Relaxed surfaces of ZnMn6O7 (R3)

Miller indices refer to the conventional cell with roughly a = 8.8 Å, c = 8.2 Å. A slab's termination, or an adsorbate's site, needn't be the most stable one. Unless it was free, the lattice is the bulk crystal's, which may come from another functional.

A (11-23) slab (60 Mn, 70 O and 10 Zn atoms), relaxed in r2SCAN+U with the first 52 atoms held:
140
Lattice="11.6044 0 0 -0.6661 13.6274 0 0 0 25.6101" pbc="T T F"
Mn 4.255 11.359 10.922
Mn 10.057 11.359 10.922
O 2.298 12.007 10.87
O 8.1 12.007 10.87
O 4.175 9.328 11.144
O 9.977 9.328 11.144
Mn 0.305 8.672 11.218
Mn 6.107 8.672 11.218
O 0.273 6.647 11.479
O 6.075 6.647 11.479
Mn 2.2 5.974 11.556
Mn 8.003 5.974 11.556
O 2.119 3.929 11.75
O 7.921 3.929 11.75
Mn 4.051 3.284 11.867
Mn 9.853 3.284 11.867
O 4.042 1.253 12.126
O 9.844 1.253 12.126
Mn 0.175 0.595 12.189
Mn 5.978 0.595 12.189
Zn 1.371 11.507 12.542
Zn 7.173 11.507 12.542
O -0.485 12.179 12.461
O 5.317 12.179 12.461
O 1.339 9.546 12.768
O 7.141 9.546 12.768
Mn 3.248 8.778 12.881
Mn 9.05 8.778 12.881
Mn 5.157 6.11 13.227
Mn 10.959 6.11 13.227
O 3.2 6.758 13.175
O 9.002 6.758 13.175
O 5.076 4.079 13.448
O 10.878 4.079 13.448
Mn 1.207 3.423 13.523
Mn 7.009 3.423 13.523
O 1.174 1.398 13.784
O 6.976 1.398 13.784
Mn 3.102 0.725 13.86
Mn 8.904 0.725 13.86
O 2.355 12.307 14.055
O 8.157 12.307 14.055
Mn 4.287 11.663 14.171
Mn 10.089 11.663 14.171
O 4.277 9.631 14.431
O 10.079 9.631 14.431
Mn 0.411 8.973 14.494
Mn 6.213 8.973 14.494
Zn 2.272 6.258 14.847
Zn 8.074 6.258 14.847
O 0.416 6.93 14.766
O 6.218 6.93 14.766
O 0.874 0.753 7.147
O 6.675 0.754 7.145
Mn 2.582 0.206 7.436
Mn 8.383 0.205 7.434
O 2.32 11.946 7.602
O 8.122 11.945 7.602
Mn 4.048 11.117 7.736
Mn 9.85 11.116 7.736
O 4.2 9.17 7.894
O 10.002 9.17 7.894
O 0.257 6.448 8.225
O 6.058 6.449 8.224
Zn -0.019 8.285 8.225
Zn 5.783 8.285 8.225
Mn 1.973 5.602 8.434
Mn 7.774 5.603 8.434
Mn 4.014 2.917 8.746
Mn 9.815 2.918 8.747
O 2.256 3.716 8.666
O 8.057 3.716 8.667
Mn 0.033 0.342 8.833
Mn 5.837 0.342 8.832
O 3.877 0.947 8.808
O 9.678 0.947 8.807
Mn 1.296 11.255 9.183
Mn 7.098 11.255 9.183
O 5.183 11.931 9.202
O 10.985 11.931 9.202
O 1.201 9.216 9.439
O 7.003 9.215 9.439
Mn 3.122 8.575 9.517
Mn 8.924 8.575 9.517
O 3.143 6.544 9.819
O 8.945 6.544 9.819
Mn 5.052 5.832 9.867
Mn 10.854 5.832 9.867
Zn 1.193 3.095 10.164
Zn 6.995 3.095 10.164
O 5.133 3.792 10.153
O 10.935 3.792 10.153
O 1.087 1.165 10.474
O 6.89 1.165 10.475
Mn 2.981 0.381 10.582
Mn 8.783 0.381 10.581
Mn 4.139 3.529 15.15
Mn 9.941 3.529 15.15
O 2.244 4.306 15.114
O 8.046 4.306 15.114
Mn 0.225 0.863 15.538
Mn 6.027 0.863 15.538
O 4.082 1.537 15.511
O 9.884 1.537 15.511
Mn 1.44 11.768 15.837
Mn 7.242 11.768 15.837
O -0.475 12.456 15.769
O 5.327 12.456 15.769
O 1.427 9.747 16.121
O 7.229 9.747 16.121
Mn 3.352 9.094 16.191
Mn 9.154 9.094 16.191
O 3.253 7.033 16.412
O 9.055 7.033 16.412
Mn 5.205 6.473 16.48
Mn 11.007 6.473 16.48
O 5.261 4.4 16.706
O 11.063 4.401 16.706
Zn 2.895 0.826 16.904
Zn 8.697 0.826 16.904
Mn 1.353 3.66 16.863
Mn 7.156 3.66 16.863
O 1.269 1.711 17.025
O 7.071 1.71 17.025
O 2.515 12.675 17.322
O 8.318 12.675 17.322
Mn 4.258 11.808 17.355
Mn 10.06 11.808 17.355
Mn 0.351 9.099 17.699
Mn 6.153 9.099 17.699
O 4.4 9.921 17.714
O 10.202 9.921 17.714
Mn 2.217 6.386 18.028
Mn 8.019 6.386 18.028
O 0.469 7.2 18.032
O 6.271 7.2 18.032
Mn 4.096 4.071 18.15
Mn 9.898 4.071 18.15
O 2.333 4.488 18.51
O 8.135 4.488 18.509

A (10-10) slab (36 Mn, 42 O and 6 Zn atoms), relaxed in r2SCAN+U with the first 36 atoms held:
84
Lattice="8.1528 0 0 0.2247 8.8178 0 0 0 29.1907" pbc="T T F"
O 6.225 8.28 11.51
Mn 8.267 8.281 11.515
O 3.29 1.325 11.911
Mn 5.331 1.359 11.882
O 0.66 3.253 12.214
Mn 2.704 3.277 12.21
O 6.097 5.13 12.54
Mn 8.154 5.149 12.592
Mn 5.472 7.029 12.946
O 3.412 7.11 12.984
Zn 2.574 0.14 13.319
O 0.597 0.161 13.317
O 6.013 2.04 13.686
Mn 8.06 2.066 13.7
O 3.321 3.941 14.045
Mn 5.363 3.942 14.05
O 0.611 5.804 14.446
Mn 2.652 5.838 14.417
O 6.134 7.732 14.749
Mn 8.178 7.756 14.745
O 3.194 0.792 15.075
Mn 5.251 0.81 15.127
Mn 2.569 2.69 15.481
O 0.509 2.772 15.519
O 6.071 4.64 15.852
Zn 8.048 4.62 15.854
O 3.335 6.519 16.221
Mn 5.381 6.545 16.235
O 0.643 8.421 16.58
Mn 2.685 8.422 16.585
O 5.861 1.466 16.981
Mn 7.902 1.5 16.952
O 3.231 3.394 17.284
Mn 5.275 3.418 17.28
O 0.516 5.271 17.61
Mn 2.573 5.29 17.663
O 6.324 3.09 7.062
Mn 8.093 3.129 7.541
Mn 5.543 4.792 7.639
O 3.646 5.086 7.556
Mn 2.814 6.752 8.01
O 0.871 6.954 7.985
O 6.133 0.062 8.321
Mn 5.359 1.878 8.489
Zn 8.155 8.511 8.492
O 3.401 1.895 8.638
Mn 2.913 3.759 8.908
O 0.852 3.802 9.042
O 6.217 5.644 9.354
Mn 8.243 5.703 9.384
O 3.553 7.591 9.689
Mn 5.581 7.61 9.658
O 0.613 0.658 9.979
Mn 2.684 0.687 10.022
O 6.088 2.619 10.387
Mn 8.123 2.515 10.463
Zn 5.473 4.447 10.79
O 3.505 4.497 10.784
O 0.773 6.383 11.172
Mn 2.825 6.387 11.179
Mn 8.003 7.154 17.955
O 5.945 7.223 18.065
Zn 5.149 0.251 18.358
O 3.183 0.353 18.353
Mn 2.385 2.187 18.722
O 0.364 2.288 18.774
O 5.858 4.042 19.176
Mn 7.912 4.212 19.271
O 3.316 5.862 19.534
O 0.723 7.959 19.54
Mn 5.367 5.982 19.657
Mn 2.72 7.843 19.794
O 5.769 0.995 20.105
Mn 7.828 0.953 20.147
Mn 4.878 2.732 20.297
Zn 2.289 4.648 20.63
O 2.912 2.819 20.733
O 0.543 5.153 20.897
O 6.219 6.838 21.231
Mn 8.185 7.112 21.327
Mn 5.288 8.479 21.533
O 3.395 8.685 21.516
Mn 1.862 1.281 21.801
O 0.181 0.359 21.962
